Relaxed structures: Fm-3m GeTe(100) on Ia-3 AgSbF6(100)

5 cells of GeTe(100) on 1 of AgSbF6(100), with [031] along [001]; the film is strained by +2.0% and +2.0% in the plane and +0.0% along its normal. The learned potential PET-MAD placed the film on the substrate, for up to three pairs of terminations. DFT then relaxed up to 6 Å on each side of the interface, with the rest of the substrate held and the rest of the film rigid, and the same atoms of each slab alone.

The interface (16 Ag, 96 F, 40 Ge, 16 Sb and 40 Te atoms), relaxed in r2SCAN+rVV10:
208
Lattice="9.5874 0 0 0 9.5874 0 0 0 56" pbc="T T F"
Ag 7.085 2.76 7.537
F 8.573 4.522 7.503
F 5.803 5.048 7.489
F 3.6 0.522 7.578
Ag 7.288 6.815 7.566
F 1.197 9.054 7.583
F 9.157 1.594 7.806
F 5.216 7.994 7.787
F 4.161 3.137 7.987
F 0.634 6.43 7.982
F 6.161 0.838 8.208
F 8.225 8.738 8.213
F 1.476 3.79 8.313
F 3.311 5.788 8.321
Sb 0.107 0.149 8.931
Sb 4.688 9.434 8.925
Sb 4.628 4.653 8.993
Sb 0.164 4.925 8.998
F 1.503 1.18 9.696
F 6.129 3.644 9.674
F 8.264 5.944 9.695
F 3.296 8.403 9.695
F 8.998 3.462 9.965
F 5.382 6.12 9.958
F 4.327 1.299 10.11
F 0.467 8.282 10.11
F 8.48 0.787 10.27
F 5.905 8.799 10.262
F 3.61 4.159 10.513
F 1.195 5.427 10.506
Ag 7.347 2.514 11.504
Ag 7.018 7.061 11.509
Ag 2.613 2.215 11.554
Ag 2.176 7.374 11.557
F 1.093 0.587 12.412
F 5.887 4.206 12.412
F 8.494 5.381 12.412
F 3.7 9 12.412
F 5.381 1.442 12.76
F 0.587 3.352 12.76
F 4.206 6.236 12.76
F 9 8.146 12.76
F 8.146 1.093 13.267
F 3.352 3.7 13.267
F 1.442 5.887 13.267
F 6.236 8.494 13.267
Sb 0 0 13.854
Sb 4.794 0 13.854
Sb 0 4.794 13.854
Sb 4.794 4.794 13.854
F 3.352 1.093 14.441
F 8.146 3.7 14.441
F 6.236 5.887 14.441
F 1.442 8.494 14.441
F 0.587 1.442 14.947
F 5.381 3.352 14.947
F 9 6.236 14.947
F 4.207 8.146 14.947
F 5.887 0.587 15.296
F 1.093 4.207 15.296
F 3.7 5.381 15.296
F 8.494 9 15.296
Ag 2.397 2.397 16.251
Ag 7.191 2.397 16.251
Ag 2.397 7.191 16.251
Ag 7.191 7.191 16.251
F 3.7 0.587 17.206
F 8.494 4.206 17.206
F 5.887 5.381 17.206
F 1.093 9 17.206
F 9 1.442 17.554
F 4.207 3.352 17.554
F 0.587 6.236 17.554
F 5.381 8.146 17.554
F 6.236 1.093 18.06
F 1.442 3.7 18.06
F 3.352 5.887 18.06
F 8.146 8.494 18.06
Sb 0 0 18.648
Sb 4.794 0 18.648
Sb 0 4.794 18.648
Sb 4.794 4.794 18.648
F 1.442 1.093 19.235
F 6.236 3.7 19.235
F 8.146 5.887 19.235
F 3.352 8.494 19.235
F 4.206 1.442 19.741
F 9 3.352 19.741
F 5.381 6.236 19.741
F 0.587 8.146 19.741
F 8.494 0.587 20.089
F 3.7 4.207 20.089
F 1.093 5.381 20.089
F 5.887 9 20.089
Ag 7.115 2.337 20.987
Ag 2.475 7.096 21.018
Ag 7.211 7.231 21.026
Ag 2.411 2.404 21.096
F 3.688 8.939 22.01
F 1.042 0.661 22.05
F 5.954 4.158 22.09
F 8.482 5.476 22.068
F 9 8.198 22.339
F 5.329 1.401 22.357
F 0.58 3.433 22.355
F 4.281 6.188 22.417
F 8.082 1.143 22.837
F 3.412 3.7 22.945
F 1.438 5.924 22.922
F 6.206 8.462 22.874
Sb 9.5 0.06 23.452
Sb 4.884 4.77 23.53
Sb 9.562 4.835 23.482
Sb 4.77 9.544 23.451
F 3.288 1.043 23.978
F 8.173 3.745 24.109
F 1.384 8.575 24.057
F 6.269 5.85 24.19
F 0.538 1.461 24.581
F 4.098 8.149 24.56
F 5.36 3.342 24.674
F 9.113 6.236 24.68
F 5.773 0.575 24.919
F 1.119 4.179 24.878
F 3.745 5.38 24.946
F 8.433 8.997 24.856
Ag 2.592 2.543 25.646
Ag 2.079 7.161 25.688
Te 7.874 3.658 27.518
Te 5.995 7.488 27.525
Ge 6.954 0.98 27.646
Te 4.212 1.699 27.644
Te 0.284 9.402 27.632
Ge 0.912 2.874 27.743
Ge 4.913 4.875 27.73
Te 2.14 5.434 27.744
Ge 8.72 6.792 27.708
Ge 3.057 8.763 27.746
Ge 5.927 7.702 30.34
Ge 7.797 3.843 30.362
Ge 0.156 0.002 30.45
Te 6.987 0.776 30.478
Ge 3.963 1.975 30.49
Te 1.195 2.685 30.541
Te 5.045 4.622 30.519
Ge 2.031 5.825 30.536
Te 8.854 6.532 30.524
Te 3.144 8.457 30.529
Ge 6.942 0.822 33.584
Te 4.065 1.781 33.584
Ge 1.189 2.74 33.584
Te 7.9 3.699 33.584
Ge 5.024 4.657 33.584
Te 2.148 5.616 33.584
Ge 8.859 6.575 33.584
Te 5.983 7.533 33.584
Ge 3.107 8.492 33.584
Te 0.23 9.451 33.584
Te 6.942 0.822 36.557
Ge 4.065 1.781 36.557
Te 1.189 2.74 36.557
Ge 7.9 3.699 36.557
Te 5.024 4.657 36.557
Ge 2.148 5.616 36.557
Te 8.859 6.575 36.557
Ge 5.983 7.533 36.557
Te 3.107 8.492 36.557
Ge 0.23 9.451 36.557
Ge 6.942 0.822 39.531
Te 4.065 1.781 39.531
Ge 1.189 2.74 39.531
Te 7.9 3.699 39.531
Ge 5.024 4.657 39.531
Te 2.148 5.616 39.531
Ge 8.859 6.575 39.531
Te 5.983 7.533 39.531
Ge 3.107 8.492 39.531
Te 0.23 9.451 39.531
Te 6.942 0.822 42.504
Ge 4.065 1.781 42.504
Te 1.189 2.74 42.504
Ge 7.9 3.699 42.504
Te 5.024 4.657 42.504
Ge 2.148 5.616 42.504
Te 8.859 6.575 42.504
Ge 5.983 7.533 42.504
Te 3.107 8.492 42.504
Ge 0.23 9.451 42.504
Te 4.125 1.65 45.617
Te 7.96 3.568 45.617
Te 2.208 5.485 45.617
Te 6.043 7.403 45.617
Te 0.29 9.32 45.617
Ge 6.899 0.922 45.723
Ge 1.147 2.839 45.723
Ge 4.982 4.757 45.723
Ge 8.817 6.674 45.723
Ge 3.064 8.592 45.723
Ge 0.162 0.018 48.377
Ge 3.997 1.935 48.377
Ge 7.832 3.852 48.377
Ge 2.079 5.77 48.377
Ge 5.914 7.687 48.377
Te 7.004 0.681 48.536
Te 1.252 2.598 48.536
Te 5.087 4.516 48.536
Te 8.922 6.433 48.536
Te 3.169 8.351 48.536

The strained slab of Fm-3m GeTe(100) alone (40 Ge and 40 Te atoms), relaxed in r2SCAN+rVV10:
80
Lattice="9.5874 0 0 0 9.5874 0 0 0 34.56" pbc="T T F"
Te 4.06 1.764 6.797
Te 7.895 3.681 6.798
Te 2.144 5.596 6.796
Te 5.978 7.515 6.798
Te 0.225 9.433 6.797
Ge 6.803 1.083 6.984
Ge 1.05 3 6.982
Ge 4.886 4.919 6.983
Ge 8.721 6.836 6.985
Ge 2.968 8.754 6.984
Ge 0.114 0.069 9.625
Ge 3.948 1.987 9.626
Ge 7.784 3.904 9.626
Ge 2.032 5.821 9.625
Ge 5.866 7.738 9.626
Te 6.935 0.823 9.75
Te 1.181 2.741 9.749
Te 5.018 4.658 9.749
Te 3.101 8.493 9.75
Te 8.854 6.575 9.75
Ge 6.881 0.921 12.822
Te 4.005 1.88 12.822
Ge 1.129 2.839 12.822
Te 7.84 3.798 12.822
Ge 4.964 4.756 12.822
Te 2.088 5.715 12.822
Ge 8.799 6.674 12.822
Te 5.923 7.633 12.822
Ge 3.046 8.591 12.822
Te 0.17 9.55 12.822
Te 6.881 0.921 15.796
Ge 4.005 1.88 15.796
Te 1.129 2.839 15.796
Ge 7.84 3.798 15.796
Te 4.964 4.756 15.796
Ge 2.088 5.715 15.796
Te 8.799 6.674 15.796
Ge 5.923 7.633 15.796
Te 3.046 8.591 15.796
Ge 0.17 9.55 15.796
Ge 6.881 0.921 18.769
Te 4.005 1.88 18.769
Ge 1.129 2.839 18.769
Te 7.84 3.798 18.769
Ge 4.964 4.756 18.769
Te 2.088 5.715 18.769
Ge 8.799 6.674 18.769
Te 5.923 7.633 18.769
Ge 3.046 8.591 18.769
Te 0.17 9.55 18.769
Te 6.881 0.921 21.743
Ge 4.005 1.88 21.743
Te 1.129 2.839 21.743
Ge 7.84 3.798 21.743
Te 4.964 4.756 21.743
Ge 2.088 5.715 21.743
Te 8.799 6.674 21.743
Ge 5.923 7.633 21.743
Te 3.046 8.591 21.743
Ge 0.17 9.55 21.743
Te 4.065 1.749 24.856
Te 7.9 3.667 24.856
Te 2.148 5.584 24.856
Te 5.983 7.502 24.856
Te 0.23 9.419 24.856
Ge 6.839 1.021 24.962
Ge 1.087 2.939 24.962
Ge 4.921 4.856 24.962
Ge 8.756 6.774 24.962
Ge 3.004 8.691 24.962
Ge 0.101 0.117 27.616
Ge 3.936 2.034 27.616
Ge 7.771 3.952 27.616
Ge 2.019 5.869 27.616
Ge 5.854 7.787 27.616
Te 6.944 0.78 27.775
Te 1.192 2.697 27.775
Te 5.027 4.615 27.775
Te 8.861 6.532 27.775
Te 3.109 8.45 27.775
